Relaxed structures: Ag2CdSiS4

Films of Ag2CdSiS4 with (100) faces were cut to different thicknesses. Each has the bulk's composition, and bare surfaces. Indices refer to the conventional cell of the ordered crystal (I-42m). The in-plane lattice was held at the bulk's, and all atoms relaxed.

The (100) surface of Ag2CdSiS4 (I-42m), 5.5 Å film, relaxed in r2SCAN:
16
Lattice="5.5503 0 0 0 11.5725 0 0 0 18.1775" pbc="T T F"
S 1.495 1.138 6.092
S 4.055 10.435 6.092
Si 2.775 0 7.336
Ag 0.996 2.945 7.613
Ag 4.554 8.627 7.613
Cd 0 0 7.904
S 3.753 1.484 8.591
S 1.797 10.089 8.591
S 0.978 4.302 9.586
S 4.572 7.27 9.586
Cd 2.775 5.786 10.273
Ag 3.771 2.841 10.564
Ag 1.779 8.732 10.564
Si 0 5.786 10.841
S 4.27 4.649 12.085
S 1.28 6.924 12.085

The (100) surface of Ag2CdSiS4 (I-42m), 5.5 Å film, relaxed in PBEsol:
16
Lattice="5.5171 0 0 0 11.3272 0 0 0 18.1775" pbc="T T F"
S 1.46 1.126 6.091
S 4.057 10.201 6.091
Si 2.759 0 7.336
Ag 0.946 2.858 7.642
Ag 4.571 8.469 7.642
Cd 0 0 7.947
S 3.735 1.514 8.567
S 1.782 9.813 8.567
S 0.976 4.15 9.61
S 4.541 7.178 9.61
Cd 2.759 5.664 10.23
Ag 3.705 2.806 10.535
Ag 1.813 8.521 10.535
Si 0 5.664 10.841
S 4.219 4.538 12.087
S 1.298 6.79 12.087

The (100) surface of Ag2CdSiS4 (I-42m), 8.3 Å film, relaxed in r2SCAN:
24
Lattice="5.5503 0 0 0 11.5725 0 0 0 20.9361" pbc="T T F"
S 2.009 1.488 6.173
S 3.542 10.085 6.173
Si 2.775 0 7.42
Ag 0.102 1.757 7.44
Ag 5.448 9.815 7.44
Cd 2.775 5.786 8.556
S 3.922 1.225 8.917
S 1.628 10.347 8.917
S 0.995 4.365 9.184
S 4.555 7.208 9.184
Cd 0 0 10.468
Ag 2.775 2.86 10.468
Si 0 5.786 10.468
Ag 2.775 8.712 10.468
S 4.555 4.365 11.752
S 0.995 7.208 11.752
S 1.628 1.225 12.019
S 3.922 10.347 12.019
Cd 2.775 5.786 12.38
Si 2.775 0 13.517
Ag 5.448 1.757 13.497
Ag 0.102 9.815 13.497
S 3.542 1.488 14.763
S 2.009 10.085 14.763

The (100) surface of Ag2CdSiS4 (I-42m), 8.3 Å film, relaxed in PBEsol:
24
Lattice="5.5171 0 0 0 11.3272 0 0 0 20.9361" pbc="T T F"
S 1.96 1.471 6.233
S 3.557 9.856 6.233
Si 2.759 0 7.487
Ag 0.128 1.728 7.57
Ag 5.389 9.599 7.57
Cd 2.759 5.664 8.643
S 3.879 1.255 8.984
S 1.638 10.072 8.984
S 0.967 4.225 9.15
S 4.55 7.102 9.15
Cd 0 0 10.468
Ag 2.759 2.948 10.468
Si 0 5.664 10.468
Ag 2.759 8.379 10.468
S 4.55 4.225 11.786
S 0.967 7.102 11.786
S 1.638 1.255 11.952
S 3.879 10.072 11.952
Cd 2.759 5.664 12.293
Si 2.759 0 13.449
Ag 5.389 1.728 13.366
Ag 0.128 9.599 13.366
S 3.557 1.471 14.703
S 1.96 9.856 14.703

The (100) surface of Ag2CdSiS4 (I-42m), 8.3 Å film, relaxed in HSE06:
24
Lattice="5.5588 0 0 0 11.6536 0 0 0 20.9361" pbc="T T F"
S 2.043 1.501 6.159
S 3.516 10.152 6.159
Ag 0.054 1.766 7.306
Ag 5.504 9.888 7.306
Si 2.779 0 7.406
Cd 2.779 5.827 8.538
S 3.958 1.204 8.878
S 1.601 10.449 8.878
S 1.014 4.416 9.205
S 4.545 7.237 9.205
Cd 0 0 10.468
Ag 2.779 2.771 10.468
Si 0 5.827 10.468
Ag 2.779 8.883 10.468
S 4.545 4.416 11.731
S 1.014 7.237 11.731
S 1.601 1.204 12.058
S 3.958 10.449 12.058
Cd 2.779 5.827 12.398
Si 2.779 0 13.53
Ag 5.504 1.766 13.63
Ag 0.054 9.888 13.63
S 3.516 1.501 14.777
S 2.043 10.152 14.777

The (100) surface of Ag2CdSiS4 (I-42m), 11.0 Å film, relaxed in r2SCAN:
32
Lattice="5.5503 0 0 0 11.5725 0 0 0 23.6947" pbc="T T F"
S 1.947 1.457 6.189
S 3.603 10.115 6.189
Si 2.775 0 7.408
Ag 0.094 1.845 7.517
Ag 5.456 9.727 7.517
S 3.876 1.238 8.94
Cd 2.775 5.786 8.891
S 1.674 10.334 8.94
S 0.897 4.36 9.138
S 4.653 7.212 9.138
Cd 0 0 10.333
Ag 2.551 2.818 10.361
Ag 2.999 8.754 10.361
Si 0 5.786 10.496
S 4.207 4.53 11.577
S 1.343 7.043 11.577
S 1.432 1.257 12.117
S 4.118 10.316 12.117
Si 2.775 0 13.198
Ag 5.326 2.968 13.333
Ag 0.224 8.604 13.333
Cd 2.775 5.786 13.362
S 3.672 1.426 14.557
S 1.878 10.147 14.557
Cd 0 0 14.804
S 1.101 4.548 14.755
S 4.45 7.025 14.755
Ag 2.869 3.941 16.177
Ag 2.681 7.631 16.177
Si 0 5.786 16.287
S 4.722 4.329 17.505
S 0.828 7.243 17.505

The (100) surface of Ag2CdSiS4 (I-42m), 11.0 Å film, relaxed in PBEsol:
32
Lattice="5.5171 0 0 0 11.3272 0 0 0 23.6947" pbc="T T F"
S 1.911 1.451 6.204
S 3.606 9.876 6.204
Si 2.759 0 7.426
Ag 0.128 1.804 7.594
Ag 5.39 9.523 7.594
S 3.843 1.256 8.956
Cd 2.759 5.664 8.971
S 1.674 10.071 8.956
S 0.885 4.235 9.165
S 4.632 7.092 9.165
Cd 0 0 10.306
Ag 2.616 2.856 10.383
Ag 2.901 8.471 10.383
Si 0 5.664 10.539
S 4.201 4.392 11.661
S 1.316 6.935 11.661
S 1.442 1.271 12.034
S 4.075 10.056 12.034
Si 2.759 0 13.155
Ag 5.374 2.808 13.312
Ag 0.143 8.519 13.312
Cd 2.759 5.664 13.389
S 3.644 1.429 14.53
S 1.874 9.898 14.53
Cd 0 0 14.724
S 1.085 4.408 14.739
S 4.432 6.92 14.739
Ag 2.886 3.86 16.1
Ag 2.631 7.468 16.1
Si 0 5.664 16.269
S 4.67 4.212 17.491
S 0.847 7.115 17.491

The (100) surface of Ag2CdSiS4 (I-42m), 11.0 Å film, relaxed in HSE06:
32
Lattice="5.5588 0 0 0 11.6536 0 0 0 23.6947" pbc="T T F"
S 1.991 1.473 6.156
S 3.568 10.181 6.156
Si 2.779 0 7.383
Ag 0.04 1.837 7.351
Ag 5.519 9.817 7.351
S 3.912 1.225 8.887
Cd 2.779 5.827 8.879
S 1.647 10.429 8.887
S 0.913 4.412 9.176
S 4.646 7.242 9.176
Cd 0 0 10.323
Ag 2.616 2.824 10.332
Ag 2.942 8.83 10.332
Si 0 5.827 10.525
S 4.226 4.566 11.606
S 1.333 7.087 11.606
S 1.446 1.261 12.088
S 4.112 10.393 12.088
Si 2.779 0 13.17
Ag 5.396 3.003 13.363
Cd 2.779 5.827 13.372
Ag 0.163 8.65 13.363
S 3.692 1.415 14.519
S 1.867 10.239 14.519
Cd 0 0 14.816
S 1.132 4.602 14.808
S 4.426 7.052 14.808
Ag 2.82 3.99 16.343
Si 0 5.827 16.311
Ag 2.739 7.664 16.343
S 4.77 4.354 17.539
S 0.788 7.299 17.539

The (100) surface of Ag2CdSiS4 (I-42m), 13.8 Å film, relaxed in r2SCAN:
40
Lattice="5.5503 0 0 0 11.5725 0 0 0 26.4532" pbc="T T F"
S 2.033 1.511 6.185
S 3.517 10.062 6.185
Si 2.775 0 7.406
Ag 0.115 1.781 7.443
Ag 5.436 9.791 7.443
Cd 2.775 5.786 8.79
S 3.943 1.193 8.92
S 1.607 10.38 8.92
S 0.91 4.366 9.133
S 4.64 7.207 9.133
Ag 2.656 2.851 10.257
Ag 2.895 8.721 10.257
Cd 0 0 10.474
Si 0 5.786 10.483
S 4.266 4.503 11.61
S 1.284 7.069 11.61
S 1.576 1.319 12.038
S 3.974 10.253 12.038
Si 2.775 0 13.227
Ag 0 2.927 13.227
Cd 2.775 5.786 13.227
Ag 0 8.646 13.227
S 3.974 1.319 14.415
S 1.576 10.253 14.415
S 1.284 4.503 14.843
S 4.266 7.069 14.843
Cd 0 0 15.979
Si 0 5.786 15.97
Ag 2.895 2.851 16.196
Ag 2.656 8.721 16.196
S 4.64 4.366 17.321
S 0.91 7.207 17.321
S 1.607 1.193 17.533
S 3.943 10.38 17.533
Cd 2.775 5.786 17.663
Si 2.775 0 19.047
Ag 5.436 1.781 19.01
Ag 0.115 9.791 19.01
S 3.517 1.511 20.268
S 2.033 10.062 20.268

The (100) surface of Ag2CdSiS4 (I-42m), 13.8 Å film, relaxed in PBEsol:
40
Lattice="5.5171 0 0 0 11.3272 0 0 0 26.4532" pbc="T T F"
S 1.999 1.506 6.243
S 3.519 9.821 6.243
Si 2.759 0 7.467
Ag 0.152 1.749 7.571
Ag 5.365 9.578 7.571
Cd 2.759 5.664 8.873
S 3.91 1.21 8.982
S 1.607 10.117 8.982
S 0.897 4.232 9.136
S 4.62 7.096 9.136
Ag 2.665 2.867 10.309
Ag 2.852 8.46 10.309
Cd 0 0 10.496
Si 0 5.664 10.496
S 4.245 4.372 11.65
S 1.272 6.955 11.65
S 1.568 1.326 12.024
S 3.95 10.001 12.024
Si 2.759 0 13.227
Ag 0 2.847 13.227
Cd 2.759 5.664 13.227
Ag 0 8.481 13.227
S 3.95 1.326 14.429
S 1.568 10.001 14.429
S 1.272 4.372 14.803
S 4.245 6.955 14.803
Cd 0 0 15.957
Si 0 5.664 15.957
Ag 2.852 2.867 16.144
Ag 2.665 8.46 16.144
S 4.62 4.232 17.317
S 0.897 7.096 17.317
S 1.607 1.21 17.471
S 3.91 10.117 17.471
Cd 2.759 5.664 17.58
Ag 5.365 1.749 18.882
Ag 0.152 9.578 18.882
Si 2.759 0 18.986
S 3.519 1.506 20.21
S 1.999 9.821 20.21

The (100) surface of Ag2CdSiS4 (I-42m), 13.8 Å film, relaxed in HSE06:
40
Lattice="5.5588 0 0 0 11.6536 0 0 0 26.4532" pbc="T T F"
S 2.059 1.517 6.161
S 3.5 10.137 6.161
Ag 0.058 1.788 7.296
Ag 5.5 9.866 7.296
Si 2.779 0 7.386
Cd 2.779 5.827 8.779
S 3.969 1.184 8.871
S 1.59 10.469 8.871
S 0.926 4.416 9.159
S 4.632 7.238 9.159
Ag 2.677 2.825 10.245
Ag 2.881 8.829 10.245
Cd 0 0 10.446
Si 0 5.827 10.498
S 4.274 4.543 11.614
S 1.285 7.111 11.614
S 1.577 1.307 12.031
S 3.982 10.347 12.031
Si 2.779 0 13.227
Ag 0 2.925 13.227
Cd 2.779 5.827 13.227
Ag 0 8.729 13.227
S 3.982 1.307 14.422
S 1.577 10.347 14.422
S 1.285 4.543 14.839
S 4.274 7.111 14.839
Cd 0 0 16.007
Si 0 5.827 15.955
Ag 2.881 2.825 16.209
Ag 2.677 8.829 16.209
S 4.632 4.416 17.295
S 0.926 7.238 17.295
S 1.59 1.184 17.582
S 3.969 10.469 17.582
Cd 2.779 5.827 17.674
Si 2.779 0 19.067
Ag 5.5 1.788 19.157
Ag 0.058 9.866 19.157
S 3.5 1.517 20.292
S 2.059 10.137 20.292
